Relaxed point defects in BaSr3Ti2Ge2O12 (Pn-3m)

Each is one defect in a periodic cell, named by the atoms that it adds and removes. Nearby atoms may have rearranged, and its site needn't be the most stable one. Unless it was free, the lattice is the bulk crystal's, which may come from another functional.

Na in place of one Sr atom (Ba4Ge8NaO48Sr11Ti8, charge +1), loosely relaxed in r2SCAN:
80
Lattice="7.7544 7.7544 0 7.7544 0 -7.7544 0 7.7544 -7.7544" pbc="T T T"
Ti 7.783 7.895 -15.342
Sr 13.518 13.584 -13.552
O 7.692 7.793 -13.51
Ba 9.716 9.753 -13.542
O 11.642 11.681 -13.546
O 7.744 5.864 -11.691
O 9.666 7.731 -11.652
O 13.549 11.604 -11.677
O 11.639 13.559 -11.675
Ti 7.753 3.931 -11.619
Ti 3.851 7.747 -11.59
O 5.82 7.804 -11.631
Ge 7.74 7.782 -11.611
Ti 11.609 7.768 -11.631
O 7.75 9.675 -11.593
O 11.636 9.739 -11.618
Ti 7.768 11.671 -11.602
O 9.707 11.694 -11.618
Ge 11.621 11.658 -11.633
Na 9.944 13.46 -9.854
O 7.778 3.934 -9.693
Ba 5.779 5.83 -9.694
Sr 9.703 5.831 -9.687
O 7.793 7.747 -9.742
O 3.826 7.812 -9.665
O 11.586 7.792 -9.671
Sr 5.794 9.708 -9.715
Sr 9.697 9.724 -9.704
Sr 13.494 9.766 -9.705
O 7.72 11.609 -9.683
O 11.635 11.61 -9.737
O 8.069 14.311 -8.995
O 7.757 1.957 -7.951
O 5.846 3.858 -7.755
Ge 7.744 3.912 -7.769
O 9.655 3.911 -7.785
Ti 11.634 3.887 -7.757
Ti 7.746 7.747 -7.82
O 9.706 7.742 -7.776
Ge 3.866 7.771 -7.753
O 5.779 7.783 -7.793
Ge 11.627 7.779 -7.756
O 13.585 7.805 -7.784
O 3.924 9.698 -7.762
O 7.722 9.705 -7.825
O 11.648 9.676 -7.775
Ge 7.757 11.554 -7.802
O 9.65 11.626 -7.808
Ti 11.576 11.675 -7.791
O 7.761 5.805 -7.721
O 3.842 5.862 -7.72
O 11.616 5.865 -7.739
O 5.847 11.636 -7.738
O 7.79 13.558 -7.727
O 1.986 7.857 -7.629
O 7.722 3.84 -5.874
Sr 5.792 5.785 -5.854
O 7.68 7.809 -5.872
O 7.741 11.691 -5.9
Sr 5.747 2.001 -5.785
O 3.87 3.914 -5.806
Sr 1.977 5.82 -5.824
Sr 9.704 5.811 -5.829
O 11.638 7.743 -5.841
O 3.99 7.765 -5.815
Sr 5.791 9.723 -5.847
Ba 9.691 9.707 -5.834
Ge 7.743 7.747 -4.083
O 7.692 5.87 -3.998
O 3.847 1.97 -3.874
O 5.764 3.846 -3.918
O 1.95 3.927 -3.882
Ge 3.866 3.888 -3.897
O 3.856 5.807 -3.915
O 9.574 7.707 -3.782
O 5.913 7.817 -3.749
O 7.772 9.608 -3.724
Sr 1.999 1.988 -1.953
O 3.828 3.857 -1.98
Ba 5.743 5.789 -1.962

Na in place of one Sr atom (Ba8Ge16NaO96Sr23Ti16, charge -1), relaxed in r2SCAN:
160
Lattice="7.7544 -7.7544 -7.7544 7.7544 7.7544 -7.7544 7.7544 -7.7544 7.7544" pbc="T T T"
O 15.491 -0.022 -13.543
O 13.597 0.019 -11.65
O 17.474 -3.854 -11.611
O 15.528 -1.908 -11.649
O 11.649 1.965 -11.608
Sr 13.576 -5.821 -9.686
O 11.613 -3.895 -9.722
O 15.529 -3.896 -9.666
O 19.366 -3.895 -9.718
Sr 9.693 -1.938 -9.692
Ba 13.57 -1.939 -9.692
O 11.612 0.018 -9.662
Sr 9.693 1.939 -9.692
O 11.612 3.86 -9.718
O 11.649 -5.842 -7.776
O 15.493 -5.787 -7.774
O 19.404 -5.844 -7.771
O 9.667 -3.857 -7.776
Ge 15.51 -3.884 -7.754
O 17.421 -3.855 -7.774
Ti 19.385 -3.881 -7.754
O 9.719 -0.02 -7.776
O 11.65 1.912 -7.776
O 9.663 3.898 -7.774
O 13.541 -7.733 -7.733
O 21.297 -7.732 -7.731
Ge 7.756 -3.875 -7.748
Ti 11.631 -3.877 -7.749
O 13.597 -3.896 -7.735
O 7.775 -1.964 -7.735
O 15.528 -1.968 -7.735
O 11.612 -1.913 -7.735
Ti 7.755 0.001 -7.749
Ge 11.63 0 -7.748
O 13.543 0.019 -7.735
O 7.774 5.791 -7.736
Sr 13.576 -9.686 -5.821
O 11.649 -7.776 -5.842
O 15.493 -7.774 -5.787
O 19.404 -7.771 -5.843
Sr 5.826 -5.805 -5.805
Ba 9.692 -5.815 -5.814
Sr 13.579 -5.825 -5.825
Ba 17.446 -5.817 -5.816
O 7.738 -3.857 -5.844
O 11.65 -3.86 -5.787
O 15.49 -3.855 -5.842
Sr 5.822 -1.945 -5.81
Sr 9.693 -1.938 -5.795
Sr 13.564 -1.931 -5.809
O 7.737 -0.017 -5.787
O 11.648 -0.019 -5.844
O 15.492 -0.022 -5.788
Ba 9.694 1.938 -5.814
Sr 13.562 1.928 -5.805
O 7.737 3.9 -5.842
O 17.474 -11.611 -3.854
O 11.613 -9.722 -3.895
O 15.529 -9.667 -3.896
O 19.366 -9.718 -3.895
O 9.667 -7.777 -3.856
Ge 15.51 -7.755 -3.883
O 17.421 -7.775 -3.854
Ti 19.386 -7.754 -3.881
Ge 7.756 -7.748 -3.875
Ti 11.631 -7.749 -3.876
O 13.597 -7.734 -3.896
O 7.738 -5.844 -3.857
O 11.65 -5.787 -3.859
O 15.491 -5.842 -3.855
Ge 3.884 -3.876 -3.876
O 5.787 -3.899 -3.898
O 9.721 -3.866 -3.866
Ge 11.622 -3.866 -3.866
O 13.543 -3.9 -3.899
Ti 15.504 -3.876 -3.876
O 17.478 -3.856 -3.857
O 11.633 -1.966 -3.918
O 7.754 -1.91 -3.918
O 15.528 -1.912 -3.895
Ti 3.882 0 -3.876
O 5.844 0.023 -3.899
Ge 7.763 -0.01 -3.866
O 9.665 -0.011 -3.866
O 13.6 0.022 -3.897
Ge 15.502 -0.001 -3.875
O 7.737 1.911 -3.859
O 3.896 1.965 -3.854
O 11.648 1.968 -3.857
O 5.789 3.858 -3.895
Ti 7.755 3.873 -3.877
Ge 11.631 3.872 -3.876
Ti 7.787 -3.846 -3.846
Ti 11.599 -0.03 -3.846
O 7.775 -7.736 -1.964
O 15.528 -7.735 -1.968
O 11.632 -3.917 -1.966
O 7.754 0.04 -1.967
O 15.528 -11.649 -1.908
Sr 9.693 -9.693 -1.937
Ba 13.57 -9.692 -1.938
O 11.611 -7.736 -1.912
Sr 5.822 -5.81 -1.944
Sr 9.693 -5.795 -1.938
Sr 13.564 -5.81 -1.93
O 7.755 -3.917 -1.91
O 15.529 -3.895 -1.912
Sr 1.939 -1.938 -1.937
Ba 5.832 -1.939 -1.938
Na 9.693 -1.938 -1.938
Ba 13.554 -1.938 -1.938
O 3.858 0.018 -1.912
O 11.632 0.041 -1.91
Sr 1.939 1.939 -1.937
Sr 9.693 1.919 -1.938
Sr 13.565 1.933 -1.944
O 15.491 -13.543 -0.022
O 13.597 -11.65 0.019
O 11.612 -9.663 0.019
O 9.719 -7.776 -0.02
Ti 7.755 -7.749 0.001
Ge 11.63 -7.748 0
O 13.543 -7.735 0.02
O 7.737 -5.787 -0.017
O 11.648 -5.844 -0.019
O 15.492 -5.789 -0.022
Ti 3.882 -3.876 0
O 5.844 -3.899 0.023
Ge 7.763 -3.866 -0.009
O 9.665 -3.867 -0.01
O 13.6 -3.898 0.022
Ge 15.502 -3.875 0
Ti 11.599 -3.846 -0.03
O 7.754 -1.967 0.041
O 3.858 -1.912 0.019
O 11.633 -1.91 0.041
O 1.969 -0.02 -0.02
Ge 3.885 -0.001 0
Ti 7.787 -0.03 -0.03
O 9.722 -0.01 -0.01
Ge 11.622 -0.01 -0.009
Ti 15.504 0 0
Sr 9.693 -9.692 1.94
O 11.65 -7.776 1.913
Ba 9.694 -5.815 1.939
Sr 13.561 -5.805 1.928
O 7.737 -3.86 1.911
Sr 1.939 -1.938 1.938
Sr 9.693 -1.938 1.918
Sr 13.564 -1.945 1.933
O 11.649 -11.609 1.966
O 3.896 -3.855 1.966
O 11.648 -3.858 1.968
O 11.612 -9.718 3.859
O 9.663 -7.775 3.899
O 7.738 -5.842 3.901
O 5.789 -3.896 3.859
Ti 7.755 -3.877 3.873
Ge 11.631 -3.876 3.872
O 7.774 -7.736 5.791
